Relaxed point defects in Ba2ZnO3 (C2/c)

Each is one defect in a periodic cell, named by the atoms that it adds and removes. Nearby atoms may have rearranged, and its site needn't be the most stable one. Unless it was free, the lattice is the bulk crystal's, which may come from another functional.

One O vacancy (Ba24O35Zn12, charge +2), relaxed in r2SCAN:
71
Lattice="-8.7738 -5.6872 -0.0266 -8.7738 5.6872 -0.0266 0.7608 0 -12.5618" pbc="T T T"
O -9.655 -1.107 -12.144
O -3.739 -1.142 -12.108
O -6.823 4.564 -12.095
Ba -9.564 4.474 -11.805
Ba -12.362 -1.214 -11.674
Ba -6.537 -1.178 -11.635
O -3.338 1.946 -10.874
O -9.247 1.964 -10.909
O -6.551 -3.806 -10.806
Ba -9.481 -3.289 -10.765
Zn -15.175 0.029 -10.667
Ba -12.401 2.325 -10.673
Ba -6.596 2.296 -10.679
Zn -9.491 0.047 -10.53
Zn -3.617 0.038 -10.531
O -2.216 -1.003 -9.477
O -11.17 -0.013 -9.474
O -14.194 -1.002 -9.421
O -8.205 -1.008 -9.449
O -5.239 -0.012 -9.424
Zn -12.792 0.038 -8.366
Zn -6.918 0.046 -8.368
Zn -1.236 0.028 -8.23
Ba -9.815 2.295 -8.219
Ba -4.009 2.324 -8.224
O -9.863 -3.806 -8.091
Ba -6.93 -3.29 -8.134
O -13.073 1.946 -8.024
O -7.165 1.963 -7.989
Ba -9.872 -1.177 -7.263
Ba -4.05 -1.215 -7.224
Ba -6.846 4.474 -7.094
O -12.671 -1.142 -6.789
O -6.755 -1.108 -6.754
O -9.586 4.563 -6.803
O -9.989 1.101 -5.878
O -4.08 1.114 -5.896
O -7.055 -4.564 -5.837
Ba -12.785 1.178 -5.36
Ba -9.819 -4.496 -5.316
Ba -6.932 1.166 -5.343
O -9.577 -1.942 -4.645
O -3.712 -1.937 -4.633
O -6.627 3.757 -4.593
Ba -12.774 -2.34 -4.387
Ba -6.939 -2.313 -4.366
Ba -9.875 3.342 -4.389
Zn -9.86 -0.027 -4.253
Zn -3.996 -0.021 -4.258
Zn -15.688 -0.004 -4.236
O -11.516 -0.015 -3.164
O -5.656 -0.015 -3.174
O -14.432 1.087 -3.166
O -8.586 1.065 -3.169
O -2.741 1.087 -3.171
O -8.586 5.673 -3.168
Zn -13.175 -0.02 -2.08
Zn -7.311 -0.027 -2.085
Zn -1.485 -0.003 -2.101
Ba -10.232 -2.312 -1.97
Ba -4.399 -2.34 -1.95
Ba -7.296 3.34 -1.948
O -13.459 -1.936 -1.703
O -7.594 -1.942 -1.691
O -10.545 3.758 -1.743
Ba -7.353 -4.495 -1.021
Ba -10.24 1.167 -0.994
Ba -4.387 1.178 -0.977
O -10.119 -4.564 -0.5
O -7.184 1.101 -0.459
O -13.092 1.114 -0.442

One O vacancy (Ba24O35Zn12, charge +1, atomic moments summing to 0.4 μB), relaxed in r2SCAN:
71
Lattice="-8.7738 -5.6872 -0.0266 -8.7738 5.6872 -0.0266 0.7608 0 -12.5618" pbc="T T T"
O -9.651 -1.11 -12.152
O -3.754 -1.133 -12.116
O -6.785 4.57 -12.102
Ba -9.569 4.468 -11.765
Ba -12.426 -1.183 -11.657
Ba -6.549 -1.172 -11.633
O -9.23 1.953 -10.916
O -3.347 1.953 -10.89
O -6.43 -3.789 -10.832
Ba -9.493 -3.299 -10.737
Ba -12.442 2.32 -10.674
Ba -6.593 2.321 -10.666
Zn -15.38 0.005 -10.542
Zn -9.495 0.039 -10.539
Zn -3.616 0.039 -10.525
O -2.272 -1.016 -9.457
O -11.16 0.004 -9.471
O -14.138 -1.015 -9.441
O -8.205 -1.017 -9.449
O -5.25 0.004 -9.427
Zn -12.793 0.038 -8.374
Zn -6.915 0.039 -8.36
Zn -1.029 0.005 -8.357
Ba -6.917 -3.299 -8.162
Ba -9.818 2.32 -8.232
Ba -3.969 2.32 -8.224
O -9.981 -3.789 -8.066
O -13.064 1.953 -8.008
O -7.181 1.952 -7.982
Ba -9.861 -1.171 -7.266
Ba -3.985 -1.184 -7.242
Ba -6.841 4.466 -7.132
O -12.657 -1.133 -6.782
O -9.626 4.57 -6.797
O -6.76 -1.11 -6.746
O -9.994 1.109 -5.874
O -4.111 1.121 -5.873
O -7.053 -4.567 -5.842
Ba -9.839 -4.512 -5.365
Ba -12.788 1.185 -5.368
Ba -6.928 1.17 -5.347
O -9.578 -1.945 -4.647
O -3.707 -1.937 -4.63
O -6.634 3.75 -4.586
Ba -12.782 -2.336 -4.388
Ba -6.949 -2.326 -4.37
Ba -9.863 3.349 -4.399
Zn -9.86 -0.029 -4.257
Zn -15.695 -0.012 -4.241
Zn -4 -0.024 -4.249
O -11.515 -0.025 -3.171
O -5.656 -0.024 -3.166
O -14.433 1.083 -3.168
O -8.586 1.058 -3.169
O -2.739 1.083 -3.169
O -8.586 5.676 -3.168
Zn -13.172 -0.024 -2.088
Zn -7.312 -0.03 -2.081
Zn -1.477 -0.012 -2.095
Ba -10.223 -2.325 -1.966
Ba -4.391 -2.336 -1.949
Ba -7.308 3.348 -1.938
O -13.464 -1.936 -1.706
O -7.594 -1.945 -1.689
O -10.537 3.75 -1.749
Ba -7.333 -4.511 -0.971
Ba -10.243 1.169 -0.99
Ba -4.384 1.185 -0.968
O -10.12 -4.567 -0.495
O -13.061 1.122 -0.464
O -7.178 1.109 -0.463

One Ba vacancy (Ba23O36Zn12, charge -2), relaxed in r2SCAN:
71
Lattice="-8.7738 -5.6872 -0.0266 -8.7738 5.6872 -0.0266 0.7608 0 -12.5618" pbc="T T T"
O -9.564 -1.121 -12.184
O -6.693 4.568 -12.164
O -3.784 -1.139 -12.107
Ba -9.61 4.515 -11.669
Ba -12.356 -1.246 -11.629
Ba -6.553 -1.152 -11.605
O -6.367 -3.748 -11.034
O -3.235 1.917 -10.895
O -9.261 1.983 -10.946
Zn -9.499 0.064 -10.59
Ba -12.552 2.279 -10.625
Ba -6.648 2.408 -10.643
Ba -9.213 -3.351 -10.484
Zn -3.628 0.039 -10.499
Zn -15.376 0.069 -10.536
O -8.324 5.501 -9.56
O -14.038 -0.972 -9.492
O -8.193 -0.889 -9.503
O -11.108 -0.128 -9.509
O -5.303 0.137 -9.471
O -2.464 -1.127 -9.388
Zn -12.689 -0.014 -8.355
Zn -1.161 -0.027 -8.36
Zn -6.945 0.109 -8.368
Ba -9.885 2.342 -8.215
Ba -4.016 2.336 -8.219
O -10.228 -3.81 -8.004
O -7.18 2.062 -7.988
O -12.701 1.889 -7.944
Ba -9.674 -1.266 -7.293
Ba -4.27 -1.305 -7.305
Ba -6.933 4.773 -7.305
O -12.598 -1.158 -6.75
O -6.885 -0.934 -6.706
O -9.66 4.562 -6.749
O -9.959 1.098 -5.866
O -4.161 1.094 -5.882
O -7.115 -4.545 -5.719
Ba -9.83 -4.519 -5.416
Ba -12.79 1.144 -5.398
Ba -6.953 1.3 -5.385
O -9.574 -1.956 -4.619
O -3.798 -1.959 -4.625
O -6.566 3.782 -4.602
Ba -6.94 -2.299 -4.506
Ba -12.742 -2.36 -4.42
Ba -9.932 3.356 -4.412
Zn -9.843 -0.036 -4.267
Zn -4.02 -0.027 -4.271
Zn -15.696 -0.026 -4.218
O -11.495 -0.025 -3.176
O -2.714 1.05 -3.188
O -8.585 1.072 -3.161
O -5.633 0.051 -3.134
O -14.411 1.057 -3.128
O -8.592 5.54 -3.143
Zn -13.141 -0.04 -2.072
Zn -7.298 -0.021 -2.086
Zn -1.472 -0.036 -2.073
Ba -10.182 -2.336 -1.927
Ba -4.466 -2.347 -1.931
Ba -7.251 3.334 -1.945
O -13.39 -1.967 -1.722
O -7.553 -1.939 -1.728
O -10.615 3.741 -1.749
Ba -7.341 -4.528 -0.979
Ba -10.245 1.201 -0.988
Ba -4.328 1.169 -0.936
O -10.098 -4.57 -0.494
O -12.99 1.097 -0.454
O -7.164 1.126 -0.457

One Ba vacancy (Ba23O36Zn12, charge -1, atomic moments summing to 0.9 μB), relaxed in r2SCAN:
71
Lattice="-8.7738 -5.6872 -0.0266 -8.7738 5.6872 -0.0266 0.7608 0 -12.5618" pbc="T T T"
O -9.562 -1.119 -12.165
O -3.794 -1.14 -12.098
O -6.663 4.567 -12.143
Ba -12.37 -1.255 -11.66
Ba -9.619 4.513 -11.677
Ba -6.567 -1.153 -11.63
O -6.384 -3.747 -11.023
O -3.272 1.91 -10.894
O -9.288 1.98 -10.949
Ba -6.651 2.401 -10.659
Zn -9.515 0.08 -10.607
Ba -12.549 2.282 -10.647
Ba -9.225 -3.355 -10.494
Zn -3.643 0.039 -10.501
Zn -15.378 0.076 -10.533
O -8.315 5.475 -9.556
O -14.012 -0.933 -9.496
O -8.213 -0.831 -9.496
O -11.088 -0.157 -9.489
O -5.322 0.118 -9.476
O -2.472 -1.093 -9.378
Zn -12.672 -0.021 -8.356
Zn -1.148 -0.022 -8.353
Zn -6.94 0.117 -8.364
Ba -9.862 2.347 -8.207
Ba -4.017 2.323 -8.212
O -10.22 -3.813 -8.008
O -12.64 1.865 -7.956
O -7.154 2.051 -7.989
Ba -9.665 -1.276 -7.261
Ba -4.269 -1.316 -7.289
Ba -15.694 -0.908 -7.312
O -12.615 -1.15 -6.762
O -9.654 4.561 -6.753
O -6.897 -0.939 -6.729
O -9.952 1.097 -5.868
O -4.158 1.079 -5.892
O -7.099 -4.541 -5.721
Ba -9.822 -4.527 -5.404
Ba -12.79 1.139 -5.37
Ba -6.946 1.292 -5.368
O -9.578 -1.955 -4.614
O -3.807 -1.963 -4.632
O -6.567 3.787 -4.604
Ba -6.94 -2.298 -4.5
Ba -12.741 -2.368 -4.416
Ba -9.942 3.357 -4.405
Zn -9.843 -0.032 -4.263
Zn -4.016 -0.03 -4.272
Zn -15.693 -0.019 -4.215
O -11.499 -0.018 -3.178
O -2.713 1.046 -3.191
O -8.586 1.079 -3.163
O -5.636 0.057 -3.142
O -14.412 1.061 -3.123
O -8.589 5.54 -3.14
Zn -13.143 -0.037 -2.073
Zn -7.3 -0.017 -2.093
Zn -1.471 -0.034 -2.071
Ba -10.193 -2.335 -1.934
Ba -4.46 -2.349 -1.943
Ba -7.247 3.342 -1.95
O -13.383 -1.966 -1.725
O -7.553 -1.935 -1.726
O -10.612 3.744 -1.741
Ba -7.343 -4.537 -0.986
Ba -10.249 1.205 -1.009
Ba -4.333 1.166 -0.953
O -10.108 -4.57 -0.486
O -7.181 1.127 -0.458
O -12.996 1.096 -0.45

One Zn vacancy (Ba24O36Zn11, charge -2), relaxed in r2SCAN:
71
Lattice="-8.7738 -5.6872 -0.0266 -8.7738 5.6872 -0.0266 0.7608 0 -12.5618" pbc="T T T"
O -9.622 -1.123 -12.157
O -3.806 -1.136 -12.145
O -6.754 4.516 -12.072
Ba -6.595 -1.133 -11.918
Ba -12.399 -1.236 -11.671
Ba -9.497 4.484 -11.653
O -6.267 -3.756 -10.886
O -9.246 1.947 -10.9
O -3.283 1.924 -10.904
Ba -9.419 -3.358 -10.714
Ba -12.441 2.322 -10.708
Ba -6.6 2.351 -10.587
Zn -15.322 0.022 -10.535
Zn -9.471 0.031 -10.546
Zn -3.657 0.025 -10.54
O -14.034 -1.061 -9.453
O -8.168 -1.04 -9.484
O -11.126 -0.016 -9.463
O -8.194 -5.672 -9.43
O -2.366 -1.051 -9.433
O -5.232 0.095 -9.359
Zn -12.765 0.025 -8.374
Zn -1.082 0.041 -8.36
Zn -6.923 0.039 -8.349
Ba -6.918 -3.324 -8.202
Ba -9.874 2.345 -8.23
Ba -3.928 2.339 -8.232
O -10.079 -3.717 -8.014
O -13.062 1.943 -8.022
O -7.275 1.936 -7.905
Ba -9.808 -1.145 -7.252
Ba -4.015 -1.173 -7.234
Ba -6.908 4.497 -7.229
O -12.63 -1.125 -6.767
O -9.688 4.596 -6.785
O -6.802 -1.105 -6.732
O -10.122 1.12 -5.935
O -4.013 1.132 -5.886
O -7.054 -4.552 -5.843
Ba -9.807 -4.476 -5.367
Ba -12.827 1.198 -5.382
Ba -6.913 1.171 -5.249
O -3.692 -1.966 -4.641
O -9.595 -1.884 -4.635
O -6.581 3.764 -4.638
Ba -12.756 -2.324 -4.401
Ba -9.877 3.401 -4.421
Zn -15.688 -0.016 -4.254
Zn -3.965 -0.027 -4.259
Ba -6.989 -2.196 -4.154
Zn -9.864 0.052 -4.25
O -8.718 1.328 -3.32
O -5.588 -0.061 -3.233
O -11.519 -0.036 -3.177
O -14.409 1.068 -3.179
O -2.687 1.071 -3.162
O -8.59 5.623 -3.194
Zn -13.142 -0.038 -2.086
Zn -1.462 -0.036 -2.057
Ba -4.323 -2.378 -1.956
Ba -10.235 -2.399 -1.936
Ba -7.335 3.241 -1.938
O -13.469 -1.951 -1.725
O -10.519 3.73 -1.696
O -7.721 -2.275 -1.637
Ba -4.597 1.115 -1.05
Ba -7.267 -4.641 -0.963
Ba -10.058 1.132 -1.036
O -10.065 -4.624 -0.459
O -13.009 1.093 -0.47
O -7.183 1.281 -0.27

One Zn vacancy (Ba24O36Zn11, charge -1, atomic moments summing to 0.9 μB), relaxed in r2SCAN:
71
Lattice="-8.7738 -5.6872 -0.0266 -8.7738 5.6872 -0.0266 0.7608 0 -12.5618" pbc="T T T"
O -9.619 -1.126 -12.152
O -3.8 -1.135 -12.149
O -6.719 4.522 -12.082
Ba -6.587 -1.141 -11.879
Ba -12.4 -1.229 -11.662
Ba -9.495 4.485 -11.649
O -6.271 -3.758 -10.886
O -9.252 1.943 -10.886
O -3.299 1.92 -10.921
Ba -9.432 -3.364 -10.706
Ba -12.436 2.322 -10.703
Ba -6.604 2.351 -10.59
Zn -15.319 0.02 -10.532
Zn -9.472 0.023 -10.536
Zn -3.651 0.019 -10.542
O -8.169 -1.052 -9.486
O -14.034 -1.061 -9.449
O -2.363 -1.053 -9.434
O -11.121 -0.022 -9.448
O -5.242 0.092 -9.38
O -8.194 5.682 -9.431
Zn -12.766 0.024 -8.369
Zn -6.925 0.03 -8.362
Zn -1.081 0.034 -8.355
Ba -6.915 -3.331 -8.209
Ba -9.874 2.349 -8.236
Ba -3.928 2.344 -8.242
O -10.079 -3.725 -8.009
O -13.05 1.943 -8.012
O -7.269 1.932 -7.921
Ba -9.81 -1.159 -7.266
Ba -4.014 -1.172 -7.254
Ba -6.914 4.504 -7.235
O -12.633 -1.118 -6.757
O -9.704 4.594 -6.769
O -6.806 -1.104 -6.738
O -10.063 1.122 -5.894
O -4.03 1.133 -5.884
O -7.052 -4.543 -5.837
Ba -9.814 -4.468 -5.377
Ba -12.829 1.201 -5.387
Ba -6.909 1.177 -5.292
O -9.614 -1.879 -4.633
O -3.706 -1.948 -4.639
O -6.598 3.765 -4.634
Ba -12.758 -2.319 -4.405
Ba -9.878 3.401 -4.417
Zn -15.695 -0.014 -4.259
Zn -3.968 -0.022 -4.273
Ba -6.988 -2.202 -4.181
Zn -9.86 0.031 -4.244
O -5.591 -0.057 -3.253
O -8.696 1.271 -3.31
O -11.501 -0.016 -3.167
O -14.402 1.047 -3.184
O -2.712 1.049 -3.156
O -8.597 5.629 -3.197
Zn -13.132 -0.03 -2.08
Zn -1.464 -0.035 -2.054
Ba -10.229 -2.394 -1.922
Ba -4.333 -2.373 -1.94
Ba -7.33 3.277 -1.946
O -13.453 -1.943 -1.731
O -10.512 3.735 -1.704
O -7.685 -2.257 -1.639
Ba -7.268 -4.63 -0.957
Ba -10.069 1.144 -0.996
Ba -4.59 1.123 -1.041
O -10.066 -4.617 -0.466
O -13.007 1.097 -0.469
O -7.247 1.287 -0.297

One interstitial Ba atom (Ba25O36Zn12, charge +2), loosely relaxed in r2SCAN:
73
Lattice="-8.7738 -5.6872 -0.0266 -8.7738 5.6872 -0.0266 0.7608 0 -12.5618" pbc="T T T"
O -6.65 4.574 -12.186
O -3.748 -1.08 -12.116
O -9.838 -1.216 -12.013
Ba -12.64 -1.066 -11.999
Ba -9.537 4.437 -11.689
Ba -6.453 -1.12 -11.624
Ba -8.842 -3.584 -10.972
O -9.141 1.958 -10.977
O -6.258 -3.81 -10.937
O -3.58 1.944 -10.897
Ba -12.456 2.359 -10.664
Ba -6.544 2.362 -10.738
Zn -9.46 0.1 -10.576
Zn -15.265 -0.057 -10.536
Zn -3.631 0.041 -10.466
O -13.944 -1.087 -9.47
O -11.129 0.361 -9.456
O -8.184 5.576 -9.512
Ba -11.125 -2.159 -9.45
O -8.312 -1.087 -9.445
O -2.356 -1.054 -9.43
O -5.301 -0.111 -9.373
Zn -6.994 -0.057 -8.377
Zn -1.08 0.039 -8.394
Zn -12.796 0.1 -8.336
Ba -6.94 -3.325 -8.15
Ba -9.803 2.359 -8.249
O -9.906 -3.747 -7.987
O -7.226 1.877 -7.95
O -13.118 1.958 -7.935
Ba -4.64 2.102 -7.91
Ba -7.032 4.566 -7.263
Ba -3.949 -1.249 -7.199
O -12.425 -1.216 -6.897
Ba -9.628 -1.071 -6.925
O -9.737 4.606 -6.769
O -6.839 -1.113 -6.7
O -7.103 -4.562 -5.883
O -4.215 1.07 -5.762
O -9.968 1.166 -5.781
Ba -9.856 -4.488 -5.375
Ba -12.76 1.156 -5.379
Ba -6.984 1.169 -5.234
O -6.599 3.751 -4.711
O -3.745 -1.962 -4.596
O -9.511 -1.893 -4.511
Ba -12.768 -2.333 -4.407
Ba -9.901 3.4 -4.408
Ba -6.882 -2.349 -4.326
Zn -15.7 -0.037 -4.323
Zn -4.019 -0.048 -4.177
Zn -9.842 0.036 -4.134
O -14.437 1.098 -3.274
O -11.51 -0.033 -3.176
O -8.572 5.645 -3.221
O -5.675 -0.043 -3.105
O -8.583 1.097 -3.078
O -2.737 1.071 -3.15
Zn -13.178 0.036 -2.218
Zn -1.454 -0.046 -2.122
Zn -7.319 -0.037 -2.03
Ba -7.365 3.342 -1.998
Ba -10.254 -2.331 -1.948
Ba -4.346 -2.287 -1.917
O -13.509 -1.895 -1.846
O -10.502 3.727 -1.731
O -7.648 -1.937 -1.614
Ba -7.258 -4.522 -1.093
Ba -10.261 1.159 -0.971
Ba -4.391 1.2 -0.95
O -10.032 -4.616 -0.563
O -13.051 1.169 -0.573
O -7.143 1.124 -0.443

One interstitial Ba atom (Ba25O36Zn12, charge +1, atomic moments summing to 0.5 μB), loosely relaxed in r2SCAN:
73
Lattice="-8.7738 -5.6872 -0.0266 -8.7738 5.6872 -0.0266 0.7608 0 -12.5618" pbc="T T T"
O -6.642 4.58 -12.189
O -3.689 -1.015 -12.082
O -9.865 -1.24 -12.039
Ba -12.629 -1.049 -11.946
Ba -9.555 4.452 -11.676
Ba -6.337 -1.104 -11.609
Ba -8.775 -3.542 -11
O -9.189 1.927 -10.994
O -3.818 2.045 -10.974
O -6.231 -3.819 -10.949
Ba -6.562 2.363 -10.742
Zn -9.467 0.054 -10.587
Ba -12.413 2.342 -10.646
Zn -15.283 -0.058 -10.532
Zn -3.508 0.124 -10.354
Ba -11.125 -2.312 -9.465
O -8.255 -1.088 -9.492
O -11.127 0.23 -9.455
O -8.211 5.576 -9.531
O -2.356 -1.325 -9.429
O -14.001 -1.088 -9.424
O -5.274 -0.112 -9.356
Zn -1.203 0.124 -8.507
Zn -6.975 -0.058 -8.381
Zn -12.789 0.053 -8.327
Ba -9.846 2.341 -8.267
Ba -6.925 -3.325 -8.145
O -9.674 -3.642 -7.912
O -13.072 1.926 -7.921
O -7.258 1.868 -7.94
Ba -4.72 2.14 -7.882
Ba -7.146 4.582 -7.277
Ba -3.931 -1.235 -7.211
Ba -9.628 -1.047 -6.969
O -12.393 -1.244 -6.878
O -9.794 4.672 -6.805
O -6.843 -1.11 -6.698
O -7.055 -4.57 -5.87
O -9.986 1.191 -5.762
O -4.232 1.076 -5.745
Ba -9.856 -4.461 -5.404
Ba -12.763 1.155 -5.383
Ba -6.995 1.171 -5.226
O -6.623 3.737 -4.712
O -3.753 -1.964 -4.575
O -9.49 -1.877 -4.526
Ba -12.781 -2.338 -4.402
Ba -9.919 3.423 -4.422
Ba -6.873 -2.347 -4.332
Zn -15.691 -0.046 -4.318
Zn -4.017 -0.045 -4.17
Zn -9.849 0.039 -4.145
O -14.437 1.098 -3.266
O -11.51 -0.063 -3.175
O -8.567 5.653 -3.225
O -5.678 -0.034 -3.099
O -8.583 1.098 -3.086
O -2.736 1.079 -3.148
Zn -13.171 0.039 -2.206
Zn -1.454 -0.045 -2.127
Zn -7.328 -0.046 -2.033
Ba -7.373 3.339 -1.992
Ba -10.243 -2.337 -1.948
Ba -4.329 -2.267 -1.903
O -13.531 -1.876 -1.825
O -10.492 3.723 -1.748
O -7.625 -1.949 -1.612
Ba -7.249 -4.516 -1.102
Ba -10.257 1.155 -0.969
Ba -4.39 1.23 -0.92
O -10.012 -4.611 -0.579
O -13.033 1.191 -0.589
O -7.192 1.117 -0.455

O in place of one Ba atom (Ba23O37Zn12, charge -2), loosely relaxed in r2SCAN:
72
Lattice="-8.7738 -5.6872 -0.0266 -8.7738 5.6872 -0.0266 0.7608 0 -12.5618" pbc="T T T"
O -9.586 -1.109 -12.187
O -6.727 4.573 -12.193
O -3.826 -1.15 -12.095
Ba -12.361 -1.265 -11.663
Ba -9.644 4.5 -11.666
Ba -6.598 -1.155 -11.614
O -6.436 -3.75 -11.091
O -9.243 2 -10.96
O -3.287 1.903 -10.897
Ba -6.644 2.431 -10.667
Zn -15.415 0.071 -10.566
Zn -9.521 0.09 -10.61
Ba -12.63 2.268 -10.597
Ba -9.245 -3.357 -10.478
Zn -3.667 0.023 -10.49
O -14.06 -0.994 -9.553
O -11.153 -0.084 -9.566
O -8.356 5.492 -9.569
O -8.238 -0.857 -9.496
O -5.343 0.112 -9.466
O -2.494 -1.129 -9.378
Zn -12.68 -0.154 -8.409
Zn -1.195 -0.022 -8.357
Zn -6.986 0.138 -8.367
Ba -4.068 2.3 -8.217
Ba -9.768 2.382 -8.24
O -10.259 -3.801 -8.007
O -7.148 2.104 -8.006
O -13.817 1.799 -7.863
O -12.304 1.909 -7.881
Ba -4.349 -1.3 -7.297
Ba -9.687 -1.249 -7.282
Ba -15.69 -0.78 -7.337
O -12.608 -1.14 -6.756
O -9.66 4.571 -6.751
O -6.957 -0.866 -6.686
O -9.94 1.112 -5.87
O -4.203 1.084 -5.882
O -7.268 -4.52 -5.645
Ba -9.894 -4.51 -5.416
Ba -12.819 1.151 -5.374
Ba -6.99 1.36 -5.383
O -3.851 -1.957 -4.632
O -9.625 -1.945 -4.62
O -6.554 3.821 -4.609
Ba -6.988 -2.278 -4.516
Ba -12.758 -2.362 -4.413
Ba -9.982 3.357 -4.409
Zn -9.857 -0.024 -4.268
Zn -4.063 -0.023 -4.263
Zn -15.753 -0.014 -4.185
O -11.526 -0.001 -3.19
O -8.62 1.1 -3.154
O -2.755 1.05 -3.182
O -5.675 0.1 -3.138
O -14.439 1.062 -3.124
O -8.637 5.491 -3.11
Zn -13.167 -0.039 -2.077
Zn -7.336 -0.005 -2.091
Zn -1.521 -0.044 -2.066
Ba -7.265 3.333 -1.962
Ba -10.223 -2.326 -1.933
Ba -4.521 -2.349 -1.93
O -13.409 -1.968 -1.733
O -7.589 -1.922 -1.735
O -10.681 3.742 -1.739
Ba -7.391 -4.522 -1.005
Ba -10.28 1.225 -0.997
Ba -4.358 1.178 -0.938
O -10.145 -4.568 -0.493
O -13.033 1.098 -0.45
O -7.181 1.132 -0.457

O in place of one Ba atom (Ba23O37Zn12, charge -4), relaxed in r2SCAN:
72
Lattice="-8.7738 -5.6872 -0.0266 -8.7738 5.6872 -0.0266 0.7608 0 -12.5618" pbc="T T T"
O -9.58 -0.917 -12.26
O -3.872 -1.196 -12.187
O -6.821 4.531 -12.23
Ba -6.858 -1.243 -11.658
Ba -12.282 -1.344 -11.639
Ba -0.773 -0.917 -11.585
O -6.395 -3.764 -11.089
O -3.844 1.802 -10.969
O -9.381 2.123 -10.995
Ba -6.639 2.366 -10.747
Zn -3.834 -0.079 -10.553
Zn -9.6 0.182 -10.624
Ba -12.603 2.339 -10.548
Zn -15.191 0.057 -10.337
O -14.02 -1.417 -9.678
O -11.256 -0.026 -9.615
O -5.392 -0.602 -9.477
O -2.429 -0.927 -9.43
O -8.319 -0.639 -9.424
O -8.222 5.409 -9.413
Ba -7.535 -3.205 -8.565
O -14.37 1.05 -8.555
Zn -1.107 0.097 -8.381
Zn -6.857 0.062 -8.341
Zn -12.699 0.176 -8.341
Ba -3.974 2.335 -8.316
Ba -9.639 2.499 -8.292
O -6.859 1.975 -7.982
O -10.115 -3.71 -7.889
O -11.975 2.037 -7.611
Ba -4.054 -1.279 -7.282
Ba -9.944 -1.031 -7.321
Ba -6.771 4.659 -7.329
O -12.604 -1.121 -6.804
O -6.902 -1.122 -6.748
O -9.76 4.629 -6.737
O -9.594 1.095 -5.861
O -4.147 1.093 -5.889
O -7.203 -4.51 -5.769
Ba -13.023 1.196 -5.451
Ba -9.922 -4.51 -5.39
Ba -6.947 1.254 -5.394
O -3.935 -1.976 -4.59
O -9.718 -1.92 -4.592
O -6.547 3.781 -4.639
Ba -12.735 -2.339 -4.453
Ba -7.067 -2.291 -4.452
Ba -10.075 3.292 -4.477
Zn -15.814 -0.043 -4.271
Zn -4.109 -0.04 -4.271
Zn -9.88 0.01 -4.243
O -11.626 0.188 -3.311
O -8.714 5.412 -3.262
O -5.752 0.027 -3.175
O -2.838 1.076 -3.231
O -14.585 1.03 -3.119
O -8.655 1.123 -3.123
Zn -1.583 -0.054 -2.174
Zn -13.219 -0.017 -2.107
Zn -7.41 -0.032 -2.094
Ba -7.286 3.331 -1.993
Ba -4.57 -2.4 -1.91
Ba -10.317 -2.303 -1.857
O -13.38 -1.966 -1.796
O -7.679 -1.953 -1.773
O -10.752 3.773 -1.795
Ba -4.448 1.112 -0.953
Ba -10.344 1.337 -0.99
Ba -7.464 -4.58 -0.918
O -10.18 -4.553 -0.682
O -13.087 1.071 -0.467
O -7.231 1.097 -0.507

O in place of one Ba atom (Ba23O37Zn12, charge -1, atomic moments summing to 0.9 μB), loosely relaxed in r2SCAN:
72
Lattice="-8.7738 -5.6872 -0.0266 -8.7738 5.6872 -0.0266 0.7608 0 -12.5618" pbc="T T T"
O -9.575 -1.118 -12.17
O -6.706 4.57 -12.177
O -3.832 -1.16 -12.085
Ba -12.383 -1.261 -11.682
Ba -9.662 4.505 -11.674
Ba -6.61 -1.145 -11.624
O -6.461 -3.745 -11.06
O -9.273 1.983 -10.951
O -3.321 1.896 -10.89
Ba -6.636 2.42 -10.678
Zn -15.415 0.075 -10.566
Zn -9.534 0.086 -10.615
Ba -12.646 2.269 -10.598
Ba -9.256 -3.355 -10.485
Zn -3.68 0.021 -10.495
O -14.043 -0.953 -9.554
O -8.343 5.475 -9.564
O -8.243 -0.81 -9.485
O -11.14 -0.129 -9.547
O -5.353 0.1 -9.471
O -2.502 -1.099 -9.371
Zn -12.676 -0.14 -8.401
Zn -1.178 -0.026 -8.354
Zn -6.971 0.148 -8.362
Ba -4.069 2.296 -8.208
Ba -9.737 2.392 -8.227
O -10.257 -3.815 -8.013
O -7.108 2.1 -7.999
O -13.812 1.793 -7.891
O -12.304 1.903 -7.892
Ba -9.69 -1.262 -7.265
Ba -4.333 -1.299 -7.288
Ba -15.676 -0.774 -7.322
O -12.614 -1.143 -6.768
O -9.646 4.571 -6.753
O -6.959 -0.884 -6.717
O -9.933 1.108 -5.872
O -4.195 1.084 -5.891
O -7.249 -4.511 -5.657
Ba -9.881 -4.524 -5.406
Ba -12.832 1.145 -5.363
Ba -6.978 1.342 -5.372
O -3.858 -1.951 -4.632
O -9.625 -1.946 -4.614
O -6.564 3.832 -4.618
Ba -6.976 -2.27 -4.52
Ba -12.762 -2.356 -4.42
Ba -9.992 3.366 -4.412
Zn -9.859 -0.024 -4.267
Zn -4.065 -0.018 -4.268
Zn -15.753 -0.003 -4.193
O -11.526 0.005 -3.187
O -2.753 1.044 -3.186
O -8.623 1.097 -3.159
O -5.676 0.097 -3.142
O -14.443 1.062 -3.124
O -8.634 5.495 -3.111
Zn -13.168 -0.029 -2.076
Zn -7.338 -0.003 -2.098
Zn -1.521 -0.044 -2.065
Ba -7.258 3.34 -1.967
Ba -4.514 -2.352 -1.932
Ba -10.225 -2.329 -1.936
O -13.389 -1.961 -1.736
O -7.585 -1.919 -1.738
O -10.677 3.742 -1.737
Ba -7.395 -4.529 -1.002
Ba -10.284 1.219 -1.005
Ba -4.365 1.163 -0.946
O -10.163 -4.568 -0.487
O -7.204 1.131 -0.462
O -13.043 1.1 -0.442
